Relaxed structures from a DFT study of F on O's site in ZnO (P63mc)

They can include metastable forms and reference structures, such as a clean host or a free molecule. Learned potentials proposed many of the starting structures, and made any amorphous part.

A periodic cell (FO69Zn70, charge +1), relaxed in HSE06:
140
Lattice="0 11.2562 -5.221 8.1234 -8.4421 -5.221 -8.1234 -8.4421 -5.221" pbc="T T T"
O 0.003 -9.388 -13.685
O 0.003 -3.745 -13.687
Zn 0.014 -7.527 -13.06
Zn 1.65 -4.69 -13.057
Zn 3.252 -1.873 -13.057
Zn -1.461 -4.787 -12.998
Zn 0.012 -1.869 -13.048
Zn -3.251 -1.683 -12.996
O 0.001 -13.132 -11.07
O -1.625 -10.313 -11.073
O 1.623 -10.317 -11.067
O -3.25 -7.501 -11.071
O -0.006 -7.498 -11.077
O 3.249 -7.5 -11.056
O -1.631 -4.689 -11.073
O 1.616 -4.687 -11.074
O -3.25 -1.879 -11.071
O -0.008 -1.879 -11.069
O 3.246 -1.877 -11.071
O -4.872 0.931 -11.073
O -1.629 0.931 -11.073
O 1.617 0.935 -11.07
O 4.874 0.936 -11.071
Zn 0.017 -15.002 -10.458
Zn -1.611 -12.182 -10.459
Zn 4.873 -0.945 -10.451
Zn 3.245 1.858 -10.461
Zn 6.502 1.858 -10.461
Zn 1.63 -12.192 -10.446
Zn 0.002 -9.375 -10.449
Zn -1.628 -6.578 -10.429
Zn 1.62 -6.563 -10.448
Zn -3.25 -3.751 -10.434
Zn 3.246 -3.751 -10.449
Zn 0.006 -3.745 -10.428
Zn -4.885 -0.933 -10.423
Zn -1.615 -0.932 -10.423
Zn 1.623 -0.942 -10.45
Zn -6.494 1.873 -10.444
Zn -3.25 1.873 -10.439
Zn -0.006 1.873 -10.444
O -1.617 -12.194 -8.467
O 1.623 -12.195 -8.46
O -3.25 -9.387 -8.461
O 0.004 -9.375 -8.464
O 3.247 -9.383 -8.456
O -4.871 -6.565 -8.455
O -1.63 -6.565 -8.455
O 1.617 -6.563 -8.459
O -6.493 -3.753 -8.455
O -0.008 -3.753 -8.454
O 3.243 -3.75 -8.46
O 6.504 -3.75 -8.46
O -3.25 -3.749 -8.462
O 1.62 -0.946 -8.464
O 4.873 -0.941 -8.463
O -6.501 1.878 -8.456
O -3.25 1.876 -8.454
O 0.001 1.878 -8.456
O 3.253 1.867 -8.469
O 6.494 1.867 -8.468
O -4.868 4.693 -8.459
O -1.632 4.693 -8.459
O 1.62 4.697 -8.467
F 4.873 4.691 -8.456
O 4.873 -6.566 -8.423
O -4.873 -0.935 -8.449
O -1.627 -0.935 -8.449
Zn 3.228 -7.513 -7.858
Zn 4.873 -4.667 -7.858
Zn -4.888 -10.296 -7.835
Zn -1.613 -10.295 -7.835
Zn 1.622 -10.321 -7.837
Zn 4.874 -10.321 -7.84
Zn -3.25 -7.509 -7.829
Zn -0.005 -7.502 -7.832
Zn -4.87 -4.691 -7.826
Zn -1.63 -4.691 -7.826
Zn 1.619 -4.687 -7.837
Zn -6.496 -1.878 -7.828
Zn -3.25 -1.875 -7.824
Zn -0.004 -1.878 -7.828
Zn 3.247 -1.874 -7.839
Zn 6.5 -1.874 -7.839
Zn -4.871 0.941 -7.822
Zn -1.629 0.942 -7.822
Zn 1.609 0.915 -7.839
Zn 4.873 0.921 -7.829
Zn 3.084 3.655 -7.778
Zn -3.25 3.75 -7.827
Zn -0.027 3.753 -7.836
Zn -1.629 6.569 -7.836
Zn 1.612 6.573 -7.827
O 3.248 -1.871 -5.852
O 1.63 0.945 -5.856
O 0.008 3.755 -5.853
O 3.254 3.754 -5.853
O -1.623 6.565 -5.85
O -6.494 -7.508 -5.846
O -3.25 -7.511 -5.847
O -0.006 -7.508 -5.846
O 3.24 -7.508 -5.841
O 6.507 -7.508 -5.841
O -4.873 -4.691 -5.845
O -1.627 -4.691 -5.845
O 1.622 -4.689 -5.849
O 4.873 -4.679 -5.842
O -3.25 -1.876 -5.843
O 0 -1.874 -5.846
O -1.626 0.942 -5.835
O -3.25 3.749 -5.838
O 1.631 6.563 -5.848
O 0.006 9.377 -5.849
Zn 4.873 -6.566 -5.455
Zn -4.868 -6.566 -5.224
Zn -1.632 -6.566 -5.224
Zn 1.606 -6.56 -5.237
Zn -3.25 -3.752 -5.22
Zn -0.006 -3.75 -5.225
Zn 3.234 -3.74 -5.238
Zn -4.875 -0.939 -5.224
Zn -1.625 -0.939 -5.224
Zn 1.621 -0.933 -5.228
Zn 4.873 -0.939 -5.226
Zn -3.25 1.876 -5.207
Zn 0.004 1.879 -5.227
Zn 3.252 1.864 -5.208
Zn -1.623 4.691 -5.228
Zn 1.618 4.697 -5.208
Zn 0 7.5 -5.229
O -3.25 -3.751 -3.237
O 0 -3.753 -3.239
O 3.24 -3.752 -3.247
O -1.624 -0.941 -3.235
O 1.62 -0.933 -3.243
O 0.007 1.88 -3.238
Zn 0.001 -1.879 -2.616
Zn -1.604 0.929 -2.637
Zn 1.628 0.941 -2.611
Zn 0.005 3.755 -2.616

A periodic cell (FO69Zn70, charge +1), relaxed in DD-r2SCAN (23.1% exact exchange):
140
Lattice="0 11.1744 -5.1763 8.0644 -8.3808 -5.1763 -8.0644 -8.3808 -5.1763" pbc="T T T"
O 0.004 -9.319 -13.569
O 0.001 -3.717 -13.571
Zn 0.012 -7.471 -12.952
Zn -1.459 -4.747 -12.895
Zn 1.636 -4.655 -12.948
Zn 0.013 -1.855 -12.939
Zn 3.229 -1.86 -12.948
Zn -3.226 -1.681 -12.891
O 0.002 -13.036 -10.977
O -1.613 -10.237 -10.98
O 1.612 -10.241 -10.973
O -3.226 -7.446 -10.978
O -0.007 -7.441 -10.983
O 3.226 -7.445 -10.961
O -1.621 -4.654 -10.981
O 1.603 -4.653 -10.98
O -3.226 -1.868 -10.978
O -0.009 -1.865 -10.975
O 3.222 -1.864 -10.977
O -4.835 0.922 -10.98
O -1.618 0.922 -10.98
O 1.604 0.928 -10.976
O 4.838 0.928 -10.978
Zn 0.019 -14.893 -10.371
Zn -1.598 -12.093 -10.373
Zn 1.618 -12.102 -10.359
Zn 0.002 -9.305 -10.364
Zn 1.608 -6.515 -10.36
Zn 3.222 -3.725 -10.362
Zn 1.611 -0.936 -10.364
Zn 4.838 -0.939 -10.365
Zn 3.221 1.843 -10.375
Zn 6.455 1.843 -10.375
Zn -6.445 1.858 -10.357
Zn -3.226 1.859 -10.352
Zn -0.008 1.859 -10.357
Zn -1.617 -6.528 -10.343
Zn -3.226 -3.724 -10.343
Zn 0.004 -3.718 -10.343
Zn -4.848 -0.927 -10.337
Zn -1.605 -0.927 -10.337
O -1.605 -12.107 -8.397
O 1.613 -12.106 -8.388
O -3.226 -9.32 -8.39
O 0.003 -9.307 -8.393
O 3.223 -9.314 -8.383
O -4.834 -6.517 -8.384
O -1.618 -6.517 -8.384
O 1.604 -6.515 -8.387
O -6.444 -3.725 -8.383
O -3.226 -3.721 -8.387
O -0.009 -3.725 -8.383
O 3.219 -3.724 -8.388
O 6.457 -3.724 -8.388
O -4.837 -0.927 -8.377
O -1.616 -0.927 -8.377
O 1.608 -0.938 -8.393
O 4.838 -0.935 -8.393
O -6.454 1.865 -8.385
O -3.226 1.862 -8.382
O 0.001 1.865 -8.385
O 3.231 1.854 -8.398
O 6.445 1.854 -8.398
O -4.833 4.659 -8.387
O -1.62 4.659 -8.387
O 1.61 4.664 -8.395
F 4.838 4.656 -8.387
O 4.838 -6.518 -8.347
Zn -4.851 -10.224 -7.772
Zn -1.601 -10.224 -7.772
Zn 1.61 -10.245 -7.773
Zn 4.838 -10.246 -7.776
Zn -3.226 -7.456 -7.765
Zn 3.204 -7.458 -7.789
Zn -0.006 -7.448 -7.768
Zn -4.834 -4.657 -7.76
Zn -1.618 -4.657 -7.76
Zn 1.606 -4.653 -7.773
Zn 4.838 -4.633 -7.791
Zn -6.448 -1.864 -7.764
Zn -3.226 -1.861 -7.757
Zn -0.005 -1.864 -7.764
Zn 3.223 -1.861 -7.776
Zn 6.453 -1.861 -7.776
Zn -4.836 0.935 -7.757
Zn -1.616 0.935 -7.757
Zn 1.6 0.91 -7.775
Zn 4.838 0.913 -7.766
Zn -3.226 3.722 -7.761
Zn -0.024 3.726 -7.772
Zn -1.617 6.521 -7.772
Zn 1.599 6.526 -7.763
Zn 3.07 3.633 -7.719
O -6.446 -7.454 -5.797
O -3.226 -7.458 -5.799
O -0.007 -7.454 -5.797
O 3.216 -7.454 -5.788
O 6.46 -7.454 -5.788
O -4.838 -4.658 -5.795
O -1.615 -4.658 -5.795
O 1.609 -4.655 -5.801
O 4.838 -4.645 -5.79
O -3.226 -1.862 -5.791
O 0 -1.86 -5.797
O 3.224 -1.856 -5.804
O -1.614 0.936 -5.784
O 1.619 0.939 -5.807
O -3.226 3.721 -5.787
O 0.009 3.728 -5.803
O 3.233 3.727 -5.805
O -1.611 6.516 -5.801
O 1.621 6.515 -5.799
O 0.007 9.309 -5.8
Zn 4.838 -6.518 -5.401
Zn -4.832 -6.519 -5.181
Zn -1.621 -6.519 -5.182
Zn 1.593 -6.512 -5.195
Zn -3.226 -3.725 -5.178
Zn -0.007 -3.722 -5.183
Zn 3.21 -3.712 -5.197
Zn -4.839 -0.932 -5.181
Zn -1.613 -0.932 -5.181
Zn 1.61 -0.925 -5.187
Zn 4.838 -0.931 -5.185
Zn -3.226 1.863 -5.16
Zn 0.004 1.866 -5.184
Zn 3.229 1.853 -5.167
Zn -1.61 4.656 -5.186
Zn 1.608 4.662 -5.166
Zn 0.001 7.445 -5.187
O -3.226 -3.724 -3.209
O -0.001 -3.725 -3.212
O 3.217 -3.727 -3.221
O -1.612 -0.934 -3.207
O 1.609 -0.926 -3.216
O 0.008 1.866 -3.21
Zn 0.002 -1.865 -2.597
Zn -1.592 0.923 -2.613
Zn 1.618 0.933 -2.591
Zn 0.006 3.728 -2.597

A periodic cell (FO69Zn70, charge +1), relaxed in r2SCAN:
140
Lattice="0 11.2083 -5.2113 8.0889 -8.4062 -5.2113 -8.0889 -8.4062 -5.2113" pbc="T T T"
O 0.003 -9.347 -13.664
O 0.003 -3.727 -13.667
Zn 0.012 -7.493 -13.036
Zn -1.459 -4.764 -12.977
Zn 1.641 -4.669 -13.033
Zn 0.013 -1.86 -13.023
Zn 3.238 -1.865 -13.032
Zn -3.236 -1.681 -12.974
O 0.003 -13.075 -11.055
O -1.617 -10.268 -11.057
O 1.617 -10.272 -11.05
O -3.236 -7.469 -11.055
O -0.006 -7.464 -11.06
O -1.625 -4.668 -11.056
O 1.608 -4.667 -11.057
O -3.236 -1.873 -11.053
O -0.009 -1.871 -11.052
O 3.232 -1.87 -11.055
O -4.85 0.925 -11.058
O -1.622 0.925 -11.058
O 1.609 0.93 -11.054
O 4.853 0.93 -11.056
O 3.236 -7.468 -11.039
Zn 0.019 -14.938 -10.439
Zn -1.603 -12.129 -10.44
Zn 1.624 -12.139 -10.427
Zn 0.002 -9.334 -10.431
Zn -1.622 -6.549 -10.41
Zn 1.613 -6.535 -10.427
Zn -3.236 -3.735 -10.413
Zn 0.005 -3.73 -10.409
Zn 3.232 -3.737 -10.429
Zn -4.863 -0.93 -10.404
Zn -1.61 -0.93 -10.403
Zn 1.616 -0.939 -10.43
Zn 4.853 -0.942 -10.432
Zn 3.231 1.848 -10.442
Zn 6.475 1.848 -10.442
Zn -6.465 1.864 -10.424
Zn -3.236 1.864 -10.419
Zn -0.008 1.864 -10.424
O -1.608 -12.144 -8.458
O 0.003 -9.335 -8.453
O 1.613 -0.941 -8.453
O 4.853 -0.938 -8.453
O 3.242 1.858 -8.459
O 6.464 1.859 -8.458
O 1.614 4.68 -8.456
O 1.618 -12.143 -8.449
O -3.236 -9.348 -8.45
O 3.233 -9.342 -8.443
O -4.849 -6.537 -8.443
O -1.623 -6.537 -8.443
O 1.609 -6.535 -8.447
O 4.853 -6.538 -8.41
O -6.463 -3.736 -8.443
O -3.236 -3.732 -8.448
O -0.008 -3.736 -8.443
O 3.229 -3.735 -8.448
O 6.477 -3.735 -8.448
O -4.852 -0.93 -8.437
O -1.62 -0.93 -8.437
O -6.473 1.87 -8.445
O -3.236 1.868 -8.443
O 0.001 1.87 -8.445
O -4.847 4.673 -8.447
O -1.625 4.673 -8.447
F 4.853 4.671 -8.446
Zn -4.866 -10.255 -7.821
Zn -1.606 -10.255 -7.821
Zn 1.615 -10.276 -7.823
Zn 4.853 -10.277 -7.825
Zn -3.236 -7.479 -7.814
Zn -0.006 -7.47 -7.818
Zn 3.215 -7.48 -7.838
Zn -4.849 -4.671 -7.81
Zn -1.623 -4.671 -7.811
Zn 1.611 -4.667 -7.823
Zn 4.853 -4.648 -7.839
Zn -6.468 -1.869 -7.814
Zn -3.236 -1.866 -7.808
Zn -0.004 -1.869 -7.814
Zn 3.233 -1.867 -7.825
Zn 6.473 -1.867 -7.825
Zn -4.851 0.939 -7.806
Zn -1.621 0.939 -7.806
Zn 1.604 0.913 -7.825
Zn 4.853 0.915 -7.815
Zn 3.075 3.642 -7.766
Zn -3.236 3.734 -7.811
Zn -0.025 3.737 -7.821
Zn -1.622 6.541 -7.821
Zn 1.603 6.546 -7.812
O -6.465 -7.477 -5.84
O -3.236 -7.48 -5.841
O -0.007 -7.477 -5.84
O 3.224 -7.477 -5.83
O 6.481 -7.477 -5.829
O -4.852 -4.672 -5.838
O -1.62 -4.672 -5.838
O 1.614 -4.669 -5.844
O 4.853 -4.658 -5.831
O -3.236 -1.868 -5.834
O 0 -1.865 -5.839
O 3.234 -1.861 -5.846
O -1.619 0.939 -5.828
O 1.623 0.942 -5.849
O -3.236 3.732 -5.831
O 0.009 3.739 -5.846
O 3.242 3.738 -5.845
O -1.615 6.536 -5.843
O 1.625 6.535 -5.841
O 0.008 9.336 -5.843
Zn 4.852 -6.538 -5.431
Zn -4.847 -6.539 -5.214
Zn -1.626 -6.539 -5.214
Zn 1.597 -6.532 -5.228
Zn -3.236 -3.736 -5.21
Zn -0.007 -3.733 -5.215
Zn 3.219 -3.723 -5.229
Zn -4.854 -0.934 -5.213
Zn -1.619 -0.934 -5.213
Zn 1.614 -0.928 -5.219
Zn 4.853 -0.934 -5.217
Zn -3.236 1.868 -5.193
Zn 0.004 1.871 -5.216
Zn 3.238 1.858 -5.199
Zn -1.615 4.669 -5.218
Zn 1.612 4.676 -5.198
Zn 0 7.467 -5.219
O -3.236 -3.735 -3.235
O -0.002 -3.736 -3.238
O 3.225 -3.738 -3.246
O -1.617 -0.936 -3.232
O 1.613 -0.929 -3.242
O 0.007 1.871 -3.235
Zn 0.001 -1.87 -2.611
Zn -1.598 0.926 -2.626
Zn 1.623 0.936 -2.606
Zn 0.006 3.739 -2.611
